Relaxed surfaces of Bi6NbO12 (R-3)

Miller indices refer to the conventional cell with roughly a = 10.3 Å, c = 9.6 Å. A slab's termination, or an adsorbate's site, needn't be the most stable one. Unless it was free, the lattice is the bulk crystal's, which may come from another functional.

A (0001) slab (24 Bi, 4 Nb and 48 O atoms), relaxed in r2SCAN:
76
Lattice="10.3212 0 0 5.1606 8.9385 0 0 0 26.4664" pbc="T T F"
O 1.652 0.422 7.435
O 9.129 1.22 7.435
O 4.7 7.296 7.435
O 11.565 4.496 7.978
O 8.432 5.613 7.978
O 10.966 7.768 7.978
Nb 0 0 8.188
Bi 9.501 3.827 8.358
Bi 12.577 6.315 8.358
Bi 8.885 7.735 8.358
Bi 7.016 1.019 8.577
Bi 2.535 2.353 8.577
Bi 5.931 5.567 8.577
O 3.975 0.843 9.181
O 7.603 3.021 9.181
O 3.903 5.074 9.181
O 11.002 1.674 9.529
O 6.27 7.511 9.529
O 13.691 8.691 9.529
O 9.654 4.346 10.428
O 12.052 6.188 10.428
O 9.258 7.343 10.428
O 6.382 1.033 10.676
O 2.864 2.895 10.676
O 6.236 5.01 10.676
Bi 4.391 0.489 11.391
Bi 7.703 3.558 11.391
Bi 3.388 4.892 11.391
Bi 11.152 2.153 11.678
Nb 10.321 5.959 11.728
Bi 6.61 7.142 11.678
Bi 13.202 8.581 11.678
O 1.875 0.348 12
O 9.082 1.45 12
O 4.524 7.14 12
O 11.646 4.962 12.633
O 8.795 5.31 12.633
O 10.522 7.605 12.633
O 4.96 1.333 13.834
O 6.687 3.628 13.834
O 3.836 3.977 13.834
O 10.957 1.798 14.466
O 6.4 7.488 14.466
O 13.606 8.59 14.466
Nb 5.161 2.979 14.738
Bi 2.28 0.357 14.789
Bi 8.872 1.796 14.789
Bi 4.33 6.785 14.789
Bi 12.093 4.047 15.076
Bi 7.779 5.38 15.076
Bi 11.091 8.45 15.076
O 9.246 3.928 15.79
O 12.618 6.043 15.79
O 9.1 7.906 15.79
O 6.224 1.595 16.038
O 3.43 2.751 16.038
O 5.828 4.592 16.038
O 1.791 0.247 16.938
O 9.212 1.427 16.938
O 4.479 7.264 16.938
O 11.579 3.864 17.286
O 7.879 5.918 17.286
O 11.507 8.095 17.286
Bi 9.551 3.372 17.89
Bi 12.947 6.585 17.89
Bi 8.466 7.92 17.89
Bi 6.597 1.203 18.108
Bi 2.905 2.624 18.108
Bi 5.981 5.111 18.108
Nb 0 0 18.279
O 4.516 1.17 18.489
O 7.05 3.325 18.489
O 3.916 4.443 18.489
O 10.782 1.642 19.031
O 6.353 7.719 19.031
O 13.83 8.516 19.031

A (10-10) slab (24 Bi, 4 Nb and 48 O atoms), relaxed in r2SCAN with the first 28 atoms held:
76
Lattice="9.4619 0 0 0 10.3212 0 0 0 28.0409" pbc="T T F"
Bi 3.192 5.929 11.712
Bi 0.038 8.066 12.115
O 2.67 8.436 12.182
O 7.42 8.705 12.163
Nb 6.308 0 12.531
O 5.196 1.616 12.899
O 0.484 1.885 12.879
Bi 3.116 2.256 12.946
Bi 9.424 4.393 13.349
O 6.792 4.52 13.704
O 5.196 9.194 13.746
Bi 6.346 6.648 13.765
O 2.042 4.671 13.927
O 0.484 9.077 13.989
O 7.42 0.489 14.114
O 8.978 6.405 14.052
O 2.67 0.641 14.337
O 4.266 6.288 14.295
Bi 3.116 8.834 14.276
Bi 0.038 0.768 14.692
Bi 6.346 2.905 15.095
O 4.266 3.545 15.142
O 8.978 3.276 15.162
Nb 3.154 5.161 15.51
O 2.042 6.777 15.878
O 6.792 7.045 15.859
Bi 9.424 7.416 15.926
Bi 6.27 9.553 16.328
Bi 6.248 4.516 7.568
O 3.683 4.591 7.81
Bi 3.241 6.601 7.914
O 5.769 6.432 8.179
O 8.225 4.85 8.346
O 1.239 6.229 8.577
Bi 3.217 3.012 9.233
O 5.791 3.329 9.192
Nb 0.014 5.29 9.642
O 1.291 3.786 9.76
O 3.645 7.067 9.897
Bi 6.328 7.467 10.056
O 8.416 6.87 10.339
Bi 3.071 9.568 10.451
Bi 9.408 1.559 10.846
O 0.515 9.646 10.89
O 3.759 3.916 11.021
O 8.484 3.938 10.979
O 2.691 1.25 11.075
O 5.112 9.727 11.057
Bi 6.319 3.615 11.302
O 7.396 1.203 11.379
O 5.831 5.903 11.366
O 0.976 6.124 11.524
O 8.486 9.358 16.517
Bi 3.143 1.545 16.739
O 2.066 3.958 16.662
O 3.631 9.579 16.675
O 5.702 1.245 17.02
O 6.771 3.911 16.966
O 4.35 5.754 16.984
O 0.978 1.223 17.062
Bi 0.053 3.601 17.195
O 8.947 5.836 17.151
Bi 6.391 5.914 17.59
O 1.046 8.612 17.702
Bi 3.134 8.014 17.985
O 5.817 8.414 18.144
O 8.17 1.375 18.281
Nb 9.448 10.192 18.399
O 3.671 1.832 18.849
Bi 6.244 2.149 18.808
O 8.223 9.253 19.464
O 1.237 0.311 19.695
O 3.693 9.05 19.862
Bi 6.221 8.881 20.127
O 5.779 0.57 20.231
Bi 3.214 0.645 20.473

A (11-20) slab (12 Bi, 2 Nb and 24 O atoms), relaxed in r2SCAN with the first 18 atoms held:
38
Lattice="6.7422 0 0 -2.316 8.3627 0 0 0 24.4519" pbc="T T F"
O 1.92 0.242 10.135
O 4.321 4.302 10.286
Bi 3.403 1.81 10.414
O 6.188 1.552 10.773
O 1.436 5.83 10.89
Bi -0.05 3.638 11.133
O 4.231 7.207 11.262
O 2.01 3.052 11.53
Bi 3.3 5.347 11.901
Bi -0.032 7.197 12.551
O 3.575 1.129 12.921
O -0.963 5.337 13.19
Bi 5.634 0.544 13.319
O 1.832 6.715 13.562
O -0.604 2.63 13.679
Bi 2.181 2.371 14.038
O -1.053 8.242 14.166
O 3.664 3.939 14.317
Bi 1.175 3.058 7.514
O 2.359 5.318 7.883
O 0.315 1.224 8.105
Bi 4.361 4.724 8.201
O 2.973 2.642 8.455
O -1.869 6.751 8.615
Bi 1.051 6.642 8.939
O 0.08 4.042 9.001
O 2.465 8.191 9.262
Nb 6.732 0.023 9.535
Nb -1.148 4.158 14.917
O 0.804 4.353 15.19
O 5.504 0.139 15.451
Bi 2.217 5.902 15.513
O 5.137 5.793 15.837
O 2.611 1.539 15.997
O 5.269 2.957 16.347
Bi -1.092 7.82 16.25
O 0.91 7.227 16.569
Bi 4.409 1.123 16.938

A (14-50) slab (36 Bi, 6 Nb and 72 O atoms), relaxed in r2SCAN with the first 48 atoms held:
114
Lattice="9.4619 0 0 -3.154 15.766 0 0 0 28.5234" pbc="T T F"
Bi 3.116 14.635 11.381
O 6.792 10.291 11.634
O -0.484 12.207 11.619
O 2.042 10.482 11.824
O 4.266 12.138 11.88
O 5.196 4.754 12.742
O 7.42 6.41 12.799
O 0.484 4.685 13.003
O 2.67 6.601 12.989
Bi 6.346 2.257 13.242
O 4.266 9.605 13.23
Bi 3.116 4.5 13.331
Bi 0.038 6.793 13.313
Bi 6.346 8.968 13.305
O -0.484 9.345 13.301
Nb 3.154 11.261 13.286
O 2.042 12.918 13.343
O 6.792 13.178 13.272
Bi -0.038 13.555 13.268
Bi 6.27 15.73 13.26
O 6.792 0.156 13.584
O 8.978 2.072 13.57
O 2.042 0.347 13.774
O 4.266 2.003 13.83
O 2.042 10.385 14.693
O 4.266 12.041 14.749
O -0.484 12.232 14.939
O 6.792 10.315 14.953
Nb 3.154 1.126 15.237
O 6.792 3.043 15.223
Bi -0.038 3.42 15.219
Bi 6.27 5.594 15.21
Bi 3.192 7.888 15.192
O 1.112 15.236 15.181
O 2.042 2.783 15.293
Bi -0.038 10.13 15.282
Bi 6.346 12.424 15.264
Bi 3.192 14.599 15.255
O 5.824 14.975 15.251
O 3.638 5.786 15.535
O 5.824 7.703 15.521
O -1.112 5.977 15.725
O 1.112 7.634 15.781
O 2.042 0.249 16.643
O 4.266 1.906 16.7
O 6.792 0.18 16.904
O 8.978 2.097 16.89
Bi 0.038 13.519 17.143
Bi 3.275 1.171 7.555
Bi 3.163 14.819 7.579
O 5.841 1.038 7.826
O 0.547 14.941 7.81
O 1.259 0.958 8.239
O 5.107 15.198 8.419
O 3.707 1.966 9.424
Bi 3.129 4.475 9.439
O 2.626 13.942 9.368
Nb 0.089 0.213 9.51
Bi 6.389 2.434 9.478
Bi 0.091 6.532 9.475
Bi 0.11 13.674 9.517
O 8.505 1.925 9.812
O 0.562 4.502 9.812
O 2.621 6.492 9.823
O -1.781 14.601 9.944
O 5.149 4.705 10.023
O 7.561 6.199 10.011
O 5.839 1.11 11.04
O 0.708 14.857 11.141
O 1.025 1.384 11.215
O 5.343 15.158 11.199
Nb 6.272 5.712 11.339
O 0.465 7.495 11.287
Bi 6.29 12.318 11.326
Bi -0.006 3.267 11.394
O 2.634 3.663 11.353
O 7.451 3.793 11.44
O 5.209 7.268 11.397
Bi 3.141 7.901 11.354
Bi -0.039 10.134 11.383
Bi 3.302 1.283 11.484
Bi 3.006 11.104 17.039
Bi 6.347 2.254 17.14
O 1.099 5.12 17.126
O -1.143 8.595 17.083
Bi 6.314 9.12 17.129
Bi 0.018 0.069 17.197
Bi 3.167 4.487 17.17
O 5.843 4.893 17.236
Nb 0.036 6.675 17.184
O 3.674 8.725 17.17
O 5.283 11.003 17.308
O -2.189 12.995 17.324
O 2.446 13.296 17.383
O 0.469 11.278 17.483
O 8.209 6.189 18.512
O 1.159 7.683 18.501
O 4.935 13.553 18.58
O 3.687 5.895 18.7
O 5.746 7.885 18.712
O 7.265 10.462 18.711
Bi 6.217 5.856 19.049
Bi -0.081 9.953 19.045
Nb 6.219 12.174 19.014
Bi 3.044 14.48 19.006
Bi 3.179 7.913 19.084
O 2.601 10.421 19.099
O 0.528 14.212 19.155
O -1.953 12.955 20.105
O 5.049 11.43 20.285
O 0.466 11.349 20.698
O 2.607 13.212 20.714
Bi -0.009 13.335 20.945
Bi 3.033 11.217 20.968
